Relaxed crystal structures

MnZrN (P4/nmm), relaxed in r2SCAN:
{"group": "P4/nmm", "origin": 2, "cell": {"a": 3.223, "c": 7.466}, "sites": [["Mn", "2c", 0.25, 0.25, 0.0838], ["N", "2c", 0.25, 0.25, 0.3575], ["Zr", "2c", 0.25, 0.25, 0.6596]]}

HfMn2N (P4/nmm), relaxed in r2SCAN:
{"group": "P4/nmm", "origin": 2, "cell": {"a": 3.161, "c": 10.324}, "sites": [["Mn", "2c", 0.25, 0.25, 0.9258], ["Mn", "2c", 0.25, 0.25, 0.201], ["N", "2c", 0.25, 0.25, 0.4015], ["Hf", "2c", 0.25, 0.25, 0.6173]]}

ScMn2N (P4/nmm), relaxed in r2SCAN:
{"group": "P4/nmm", "origin": 2, "cell": {"a": 3.176, "c": 10.278}, "sites": [["Mn", "2c", 0.25, 0.25, 0.9247], ["Mn", "2c", 0.25, 0.25, 0.1988], ["N", "2c", 0.25, 0.25, 0.3917], ["Sc", "2c", 0.25, 0.25, 0.6049]]}

MnScN (P4/nmm), relaxed in r2SCAN:
{"group": "P4/nmm", "origin": 2, "cell": {"a": 3.178, "c": 14.789}, "sites": [["Mn", "2c", 0.25, 0.25, 0.9478], ["Mn", "2c", 0.25, 0.25, 0.1379], ["N", "2c", 0.25, 0.25, 0.2716], ["Sc", "2c", 0.25, 0.25, 0.4255], ["N", "2c", 0.25, 0.25, 0.5767], ["Sc", "2c", 0.25, 0.25, 0.7229]]}

Sc3V2Mn4N3 (I4/mmm), relaxed in r2SCAN:
{"group": "I4/mmm", "cell": {"a": 3.191, "c": 30.542}, "sites": [["Sc", "2a", 0, 0, 0], ["N", "2b", 0, 0, 0.5], ["N", "4e", 0, 0, 0.0735], ["V", "4e", 0, 0, 0.1392], ["Mn", "4e", 0, 0, 0.2293], ["Mn", "4e", 0, 0, 0.3263], ["Sc", "4e", 0, 0, 0.428]]}

LuMnN (P4/nmm), relaxed in r2SCAN:
{"group": "P4/nmm", "origin": 2, "cell": {"a": 3.343, "c": 15.096}, "sites": [["Mn", "2c", 0.25, 0.25, 0.9501], ["Mn", "2c", 0.25, 0.25, 0.1317], ["N", "2c", 0.25, 0.25, 0.2651], ["Lu", "2c", 0.25, 0.25, 0.4224], ["N", "2c", 0.25, 0.25, 0.5795], ["Lu", "2c", 0.25, 0.25, 0.7324]]}

MnScN (P4/mmm), relaxed in r2SCAN:
{"group": "P4/mmm", "cell": {"a": 3.176, "c": 18.566}, "sites": [["Mn", "1a", 0, 0, 0], ["Mn", "2h", 0.5, 0.5, 0.0792], ["Mn", "2g", 0, 0, 0.1509], ["N", "2g", 0, 0, 0.2572], ["Sc", "2g", 0, 0, 0.3805], ["N", "1b", 0, 0, 0.5], ["Sc", "2h", 0.5, 0.5, 0.2616], ["N", "2h", 0.5, 0.5, 0.378], ["Sc", "1d", 0.5, 0.5, 0.5]]}
